Relaxed structures from a DFT study of B substituting for Si at the coincidence interface of tetragonal MoSi2(110) with Ti-terminated TiN(111)

They can include metastable forms and reference structures, such as a clean host or a free molecule. Learned potentials proposed many of the starting structures, and made any amorphous part.

A slab (BMo24N27Si47Ti36, net moment 5.3 μB), relaxed in r2SCAN with the first 30 atoms held:
135
Lattice="9.0347 0 0 4.4959 7.8367 0 0 0 33.79" pbc="T T F"
N 1.582 0.814 12.535
N 4.575 0.823 12.461
N 7.62 0.825 12.458
N 3.077 3.426 12.525
N 6.094 3.425 12.522
N 9.102 3.429 12.535
N 4.577 6.044 12.522
N 7.598 6.045 12.522
N 10.599 6.021 12.461
Ti 10.594 7.78 13.434
Ti 4.599 2.537 13.63
Ti 3.063 5.188 13.63
Ti 7.581 2.528 13.669
Ti 6.103 5.179 13.734
Ti 9.111 5.2 13.676
Ti 4.539 7.78 13.669
Ti 7.618 7.778 13.676
Ti 1.567 2.552 13.761
Si 3.794 1.313 15.881
Si 8.425 1.291 15.889
Si 6.064 2.585 15.906
Si 10.635 5.1 15.881
Si 3.833 6.436 15.906
Si 8.305 6.454 15.917
Mo 3.84 3.868 16.049
Mo 8.342 3.867 16.03
Mo 6.08 7.774 16.03
Mo 10.596 7.781 15.954
Si 1.594 2.567 16.229
Si 6.069 5.159 16.208
Ti 1.579 2.559 6.502
Ti 4.592 2.563 6.504
Ti 7.603 2.562 6.503
Ti 3.082 5.17 6.504
Ti 6.09 5.172 6.505
Ti 9.098 5.17 6.503
Ti 4.579 7.782 6.503
Ti 7.586 7.781 6.503
Ti 10.6 7.784 6.504
N 3.084 1.689 7.61
N 6.099 1.69 7.606
N 9.113 1.69 7.611
N 4.586 4.3 7.612
N 7.597 4.3 7.613
N 10.608 4.297 7.61
N 6.084 6.913 7.613
N 9.094 6.911 7.607
N 12.109 6.911 7.606
Ti 1.583 0.816 8.828
Ti 4.592 0.818 8.804
Ti 7.609 0.818 8.805
Ti 3.081 3.428 8.822
Ti 6.093 3.43 8.821
Ti 9.105 3.429 8.828
Ti 4.581 6.041 8.821
Ti 7.59 6.04 8.822
Ti 10.603 6.038 8.804
N 10.598 7.782 10.044
N 1.576 2.557 10.074
N 4.581 2.565 10.066
N 7.611 2.565 10.068
N 3.078 5.159 10.066
N 6.091 5.172 10.086
N 9.097 5.159 10.066
N 4.586 7.787 10.068
N 7.576 7.786 10.066
Ti 3.087 1.688 11.316
Ti 6.101 1.703 11.27
Ti 9.103 1.684 11.323
Ti 4.595 4.305 11.335
Ti 10.609 4.3 11.316
Ti 9.075 6.9 11.271
Ti 12.122 6.907 11.27
Ti 7.588 4.3 11.351
Ti 6.08 6.905 11.351
Si 2.709 0.592 18.233
Si 7.22 0.591 18.182
Mo 4.968 1.898 18.226
Si 7.225 3.209 18.232
Si 9.473 4.517 18.233
Mo 11.727 5.827 18.229
Si 4.951 7.13 18.235
Si 9.481 7.135 18.187
Mo 9.468 1.894 18.272
Si 2.727 3.224 18.305
Si 4.936 4.503 18.294
Mo 7.229 5.831 18.267
Si 8.355 1.248 20.526
Si 3.854 1.252 20.499
Si 1.558 2.545 20.524
Si 6.087 2.544 20.489
Mo 3.832 3.862 20.519
Mo 8.348 3.863 20.512
Si 6.1 5.176 20.516
Si 10.615 5.183 20.506
Si 3.807 6.473 20.511
Si 8.341 6.472 20.515
Mo 6.078 7.776 20.512
Mo 10.596 7.782 20.5
Si 2.694 0.585 22.757
Si 7.204 0.587 22.8
Mo 4.961 1.909 22.757
Mo 9.481 1.898 22.773
Si 2.707 3.225 22.774
Si 7.229 3.208 22.771
Si 4.954 4.517 22.779
Si 9.475 4.5 22.774
Mo 7.221 5.821 22.772
Mo 11.735 5.818 22.776
Si 4.964 7.132 22.798
Si 9.491 7.136 22.764
Si 3.829 1.388 24.931
Mo 8.345 3.842 25.015
Mo 3.837 3.878 25.017
Si 8.382 6.327 24.967
Mo 6.113 7.787 25.037
Mo 10.579 7.778 25.015
Si 8.37 1.224 25.06
Si 6.089 2.549 25.066
Si 1.553 2.554 25.062
Si 6.098 5.181 25.08
Si 10.63 5.179 25.112
Si 3.79 6.484 25.074
B 8.428 7.775 26.342
Mo 4.924 1.846 27.188
Mo 9.453 1.901 27.178
Mo 7.258 5.884 27.197
Si 7.209 0.574 27.318
Si 2.703 3.203 27.305
Si 7.251 3.211 27.329
Si 4.909 4.498 27.288
Mo 11.733 5.799 27.258
Si 4.944 7.141 27.291
Si 9.448 4.431 27.352
Si 2.517 0.629 27.626

A slab (BMo24N27Si47Ti36, net moment 5.3 μB), relaxed in r2SCAN with the first 30 atoms held:
135
Lattice="9.0347 0 0 4.4959 7.8367 0 0 0 33.79" pbc="T T F"
N 1.582 0.814 12.535
N 4.575 0.823 12.461
N 7.62 0.825 12.458
N 3.077 3.426 12.525
N 6.094 3.425 12.522
N 9.102 3.429 12.535
N 4.577 6.044 12.522
N 7.598 6.045 12.522
N 10.599 6.021 12.461
Ti 10.594 7.78 13.434
Ti 4.599 2.537 13.63
Ti 3.063 5.188 13.63
Ti 7.581 2.528 13.669
Ti 6.103 5.179 13.734
Ti 9.111 5.2 13.676
Ti 4.539 7.78 13.669
Ti 7.618 7.778 13.676
Ti 1.567 2.552 13.761
Si 3.794 1.313 15.881
Si 8.425 1.291 15.889
Si 6.064 2.585 15.906
Si 10.635 5.1 15.881
Si 3.833 6.436 15.906
Si 8.305 6.454 15.917
Mo 3.84 3.868 16.049
Mo 8.342 3.867 16.03
Mo 6.08 7.774 16.03
Mo 10.596 7.781 15.954
Si 1.594 2.567 16.229
Si 6.069 5.159 16.208
Ti 1.579 2.559 6.502
Ti 4.592 2.563 6.504
Ti 7.603 2.562 6.503
Ti 3.082 5.17 6.504
Ti 6.09 5.171 6.505
Ti 9.098 5.17 6.503
Ti 4.579 7.781 6.503
Ti 7.586 7.781 6.503
Ti 10.6 7.784 6.504
N 3.084 1.689 7.61
N 6.099 1.69 7.607
N 9.113 1.689 7.611
N 4.586 4.3 7.612
N 7.597 4.3 7.613
N 10.608 4.297 7.61
N 6.084 6.913 7.613
N 9.094 6.911 7.607
N 12.109 6.911 7.607
Ti 1.583 0.816 8.828
Ti 4.592 0.818 8.804
Ti 7.609 0.818 8.805
Ti 3.081 3.429 8.823
Ti 6.093 3.43 8.821
Ti 9.104 3.43 8.828
Ti 4.581 6.041 8.821
Ti 7.59 6.04 8.822
Ti 10.603 6.038 8.804
N 10.598 7.782 10.045
N 1.576 2.557 10.074
N 4.58 2.564 10.066
N 7.611 2.565 10.068
N 3.078 5.159 10.066
N 6.091 5.172 10.086
N 9.097 5.159 10.066
N 4.586 7.787 10.068
N 7.576 7.786 10.066
Ti 3.087 1.688 11.317
Ti 6.101 1.704 11.27
Ti 9.103 1.684 11.323
Ti 4.595 4.305 11.336
Ti 10.609 4.3 11.317
Ti 9.075 6.9 11.271
Ti 12.122 6.906 11.27
Ti 7.588 4.3 11.351
Ti 6.08 6.904 11.351
Si 2.711 0.594 18.235
Si 7.22 0.593 18.185
Mo 4.968 1.898 18.221
Si 7.224 3.209 18.235
Si 9.473 4.518 18.235
Mo 11.727 5.827 18.221
Si 4.952 7.131 18.235
Si 9.481 7.135 18.188
Mo 9.467 1.895 18.268
Si 2.725 3.223 18.307
Si 4.936 4.503 18.3
Mo 7.23 5.831 18.263
Si 3.852 1.255 20.507
Si 8.359 1.253 20.529
Si 1.563 2.549 20.535
Si 6.083 2.544 20.501
Mo 3.829 3.862 20.516
Mo 8.348 3.863 20.506
Si 6.101 5.178 20.522
Si 10.614 5.179 20.507
Si 3.808 6.473 20.501
Si 8.341 6.475 20.515
Mo 6.079 7.78 20.506
Mo 10.597 7.782 20.492
Si 2.702 0.599 22.773
Si 7.218 0.592 22.769
Mo 4.966 1.902 22.757
Mo 9.489 1.907 22.78
Si 2.681 3.197 22.845
Si 7.231 3.214 22.77
Si 4.949 4.51 22.764
Si 9.472 4.508 22.773
Mo 7.216 5.823 22.762
Mo 11.73 5.823 22.757
Si 4.961 7.135 22.77
Si 9.479 7.134 22.767
Si 3.8 1.303 25.034
Si 8.396 1.274 25.027
Si 6.078 2.539 25.039
Mo 8.371 3.849 25.005
Mo 3.859 3.879 24.984
Si 10.63 5.109 25.034
Si 6.098 5.176 25.044
Si 3.801 6.47 25.039
Si 8.326 6.467 25.036
Mo 6.078 7.808 25.005
Mo 10.59 7.777 25.004
B 10.422 2.447 25.104
Si 2.633 3.169 27.035
Mo 4.941 1.912 27.192
Mo 9.488 1.906 27.151
Mo 7.212 5.821 27.19
Mo 11.726 5.796 27.192
Si 2.685 0.568 27.259
Si 7.183 0.571 27.254
Si 7.246 3.225 27.267
Si 4.917 4.492 27.273
Si 9.437 4.508 27.259
Si 4.978 7.142 27.267
Si 9.491 7.141 27.252

A slab (BMo24N27Si47Ti36, net moment 5.3 μB), relaxed in r2SCAN with the first 30 atoms held:
135
Lattice="9.0347 0 0 4.4959 7.8367 0 0 0 33.79" pbc="T T F"
N 1.582 0.814 12.535
N 4.575 0.823 12.461
N 7.62 0.825 12.458
N 3.077 3.426 12.525
N 6.094 3.425 12.522
N 9.102 3.429 12.535
N 4.577 6.044 12.522
N 7.598 6.045 12.522
N 10.599 6.021 12.461
Ti 10.594 7.78 13.434
Ti 4.599 2.537 13.63
Ti 3.063 5.188 13.63
Ti 7.581 2.528 13.669
Ti 6.103 5.179 13.734
Ti 9.111 5.2 13.676
Ti 4.539 7.78 13.669
Ti 7.618 7.778 13.676
Ti 1.567 2.552 13.761
Si 3.794 1.313 15.881
Si 8.425 1.291 15.889
Si 6.064 2.585 15.906
Si 10.635 5.1 15.881
Si 3.833 6.436 15.906
Si 8.305 6.454 15.917
Mo 3.84 3.868 16.049
Mo 8.342 3.867 16.03
Mo 6.08 7.774 16.03
Mo 10.596 7.781 15.954
Si 1.594 2.567 16.229
Si 6.069 5.159 16.208
Ti 1.579 2.559 6.502
Ti 4.592 2.563 6.504
Ti 7.603 2.562 6.503
Ti 3.082 5.17 6.504
Ti 6.09 5.172 6.505
Ti 9.098 5.17 6.504
Ti 4.579 7.782 6.503
Ti 7.586 7.781 6.503
Ti 10.6 7.784 6.504
N 3.084 1.689 7.61
N 6.098 1.69 7.607
N 9.113 1.69 7.611
N 4.586 4.3 7.612
N 7.597 4.3 7.613
N 10.608 4.297 7.61
N 6.084 6.913 7.613
N 9.094 6.911 7.607
N 12.109 6.911 7.607
Ti 1.583 0.816 8.828
Ti 4.592 0.818 8.804
Ti 7.609 0.818 8.805
Ti 3.081 3.429 8.823
Ti 6.093 3.43 8.821
Ti 9.104 3.429 8.828
Ti 4.581 6.041 8.821
Ti 7.59 6.04 8.822
Ti 10.603 6.038 8.804
N 10.598 7.782 10.044
N 1.576 2.557 10.074
N 4.581 2.565 10.066
N 7.611 2.565 10.068
N 3.078 5.159 10.066
N 6.091 5.172 10.086
N 9.097 5.159 10.066
N 4.586 7.787 10.068
N 7.576 7.786 10.066
Ti 3.087 1.688 11.316
Ti 6.101 1.704 11.27
Ti 9.103 1.684 11.323
Ti 4.595 4.305 11.336
Ti 10.609 4.3 11.317
Ti 9.075 6.9 11.271
Ti 12.122 6.906 11.27
Ti 7.588 4.3 11.351
Ti 6.08 6.905 11.351
Si 2.71 0.593 18.234
Si 7.219 0.592 18.183
Mo 4.968 1.898 18.226
Si 7.224 3.209 18.235
Si 9.472 4.517 18.233
Mo 11.727 5.827 18.226
Si 4.953 7.131 18.235
Si 9.481 7.135 18.188
Mo 9.467 1.894 18.269
Si 2.727 3.223 18.306
Si 4.937 4.503 18.296
Mo 7.229 5.831 18.265
Si 3.853 1.251 20.504
Si 8.357 1.251 20.523
Si 1.559 2.547 20.526
Si 6.084 2.543 20.501
Mo 3.83 3.862 20.519
Mo 8.348 3.863 20.509
Si 6.102 5.178 20.523
Si 10.612 5.181 20.504
Si 3.807 6.473 20.501
Si 8.34 6.474 20.516
Mo 6.079 7.781 20.509
Mo 10.597 7.782 20.5
Si 2.702 0.594 22.776
Si 7.218 0.591 22.777
Mo 4.966 1.902 22.768
Mo 9.482 1.903 22.775
Si 2.707 3.212 22.783
Si 7.23 3.212 22.772
Si 4.954 4.513 22.779
Si 9.468 4.51 22.776
Mo 7.218 5.824 22.765
Mo 11.73 5.823 22.768
Si 4.958 7.135 22.772
Si 9.482 7.135 22.772
Mo 3.831 3.863 25.013
Mo 8.342 3.86 25.009
Si 6.104 5.179 25.038
Mo 6.074 7.777 25.009
Mo 10.598 7.782 25.032
Si 3.845 1.261 25.052
Si 8.377 1.262 25.075
Si 6.081 2.545 25.052
Si 1.567 2.551 25.085
Si 10.616 5.169 25.052
Si 3.808 6.469 25.052
Si 8.331 6.469 25.051
Mo 4.909 1.944 27.201
Mo 9.499 1.912 27.228
B 3.28 3.542 27.177
Mo 7.217 5.824 27.19
Mo 11.738 5.751 27.201
Si 2.681 0.562 27.28
Si 7.226 0.596 27.301
Si 7.256 3.225 27.294
Si 9.429 4.509 27.281
Si 5.022 4.552 27.302
Si 9.496 7.144 27.308
Si 4.982 7.151 27.293

A slab (BMo24N27Si47Ti36, net moment 3.4 μB), relaxed in r2SCAN with the first 30 atoms held:
135
Lattice="9.0347 0 0 4.4959 7.8367 0 0 0 33.79" pbc="T T F"
N 1.582 0.814 12.535
N 4.575 0.823 12.461
N 7.62 0.825 12.458
N 3.077 3.426 12.525
N 6.094 3.425 12.522
N 9.102 3.429 12.535
N 4.577 6.044 12.522
N 7.598 6.045 12.522
N 10.599 6.021 12.461
Ti 10.594 7.78 13.434
Ti 4.599 2.537 13.63
Ti 3.063 5.188 13.63
Ti 7.581 2.528 13.669
Ti 6.103 5.179 13.734
Ti 9.111 5.2 13.676
Ti 4.539 7.78 13.669
Ti 7.618 7.778 13.676
Ti 1.567 2.552 13.761
Si 3.794 1.313 15.881
Si 8.425 1.291 15.889
Si 6.064 2.585 15.906
Si 10.635 5.1 15.881
Si 3.833 6.436 15.906
Si 8.305 6.454 15.917
Mo 3.84 3.868 16.049
Mo 8.342 3.867 16.03
Mo 6.08 7.774 16.03
Mo 10.596 7.781 15.954
Si 1.594 2.567 16.229
Si 6.069 5.159 16.208
B 1.587 0.818 5.147
Ti 1.58 2.499 6.466
Ti 4.592 2.562 6.491
Ti 7.601 2.563 6.492
Ti 3.086 5.166 6.508
Ti 6.09 5.169 6.492
Ti 9.093 5.167 6.507
Ti 4.63 7.812 6.469
Ti 7.535 7.813 6.469
Ti 10.599 7.789 6.508
N 3.085 1.689 7.625
N 6.099 1.694 7.599
N 9.111 1.69 7.624
N 4.59 4.298 7.604
N 7.593 4.298 7.606
N 10.607 4.312 7.601
N 6.084 6.911 7.625
N 9.106 6.903 7.598
N 12.096 6.904 7.596
Ti 4.598 0.81 8.802
Ti 7.603 0.81 8.803
Ti 3.077 3.438 8.82
Ti 6.093 3.43 8.82
Ti 9.108 3.439 8.825
Ti 4.571 6.041 8.818
Ti 7.599 6.04 8.818
Ti 10.603 6.039 8.805
Ti 1.583 0.818 8.867
N 10.597 7.784 10.044
N 1.576 2.56 10.075
N 4.579 2.564 10.06
N 7.612 2.565 10.062
N 3.08 5.158 10.065
N 6.091 5.174 10.081
N 9.094 5.158 10.066
N 4.582 7.785 10.068
N 7.579 7.784 10.067
Ti 3.088 1.689 11.316
Ti 6.101 1.706 11.272
Ti 9.103 1.685 11.323
Ti 4.596 4.305 11.336
Ti 10.609 4.296 11.312
Ti 9.073 6.902 11.267
Ti 12.125 6.908 11.266
Ti 7.588 4.3 11.35
Ti 6.08 6.903 11.35
Si 2.71 0.593 18.236
Si 7.219 0.592 18.184
Mo 4.967 1.898 18.22
Si 7.222 3.208 18.238
Si 9.472 4.517 18.236
Mo 11.726 5.826 18.22
Si 4.951 7.13 18.238
Si 9.479 7.134 18.19
Mo 9.466 1.893 18.266
Si 2.724 3.222 18.307
Si 4.937 4.504 18.297
Mo 7.229 5.831 18.262
Si 3.851 1.251 20.508
Si 8.355 1.251 20.525
Si 1.559 2.547 20.527
Si 6.081 2.543 20.505
Mo 3.829 3.862 20.512
Mo 8.346 3.86 20.505
Si 6.097 5.175 20.527
Si 10.61 5.18 20.508
Si 3.805 6.471 20.505
Si 8.339 6.474 20.518
Mo 6.075 7.781 20.505
Mo 10.595 7.781 20.492
Si 2.705 0.595 22.784
Si 7.215 0.59 22.778
Mo 4.965 1.895 22.757
Mo 9.483 1.904 22.772
Si 2.707 3.212 22.78
Si 7.224 3.211 22.771
Si 4.943 4.507 22.799
Si 9.471 4.513 22.784
Mo 7.217 5.824 22.751
Mo 11.723 5.826 22.757
Si 4.954 7.131 22.771
Si 9.48 7.135 22.771
Mo 3.854 3.876 24.97
Mo 8.339 3.864 24.999
Si 6.089 5.171 25.029
Si 8.336 6.472 25.033
Mo 6.075 7.772 24.999
Mo 10.595 7.781 25.013
Si 3.829 1.286 25.088
Si 8.378 1.264 25.065
Si 6.071 2.542 25.062
Si 1.578 2.558 25.102
Si 10.63 5.144 25.088
Si 3.8 6.463 25.062
Mo 4.961 1.876 27.232
Mo 9.491 1.908 27.223
Si 4.933 4.501 27.232
Mo 7.192 5.809 27.157
Mo 11.704 5.832 27.232
Si 2.693 0.538 27.299
Si 7.213 0.589 27.251
Si 7.229 3.241 27.263
Si 9.415 4.53 27.298
Si 4.983 7.119 27.263
Si 9.44 7.111 27.265
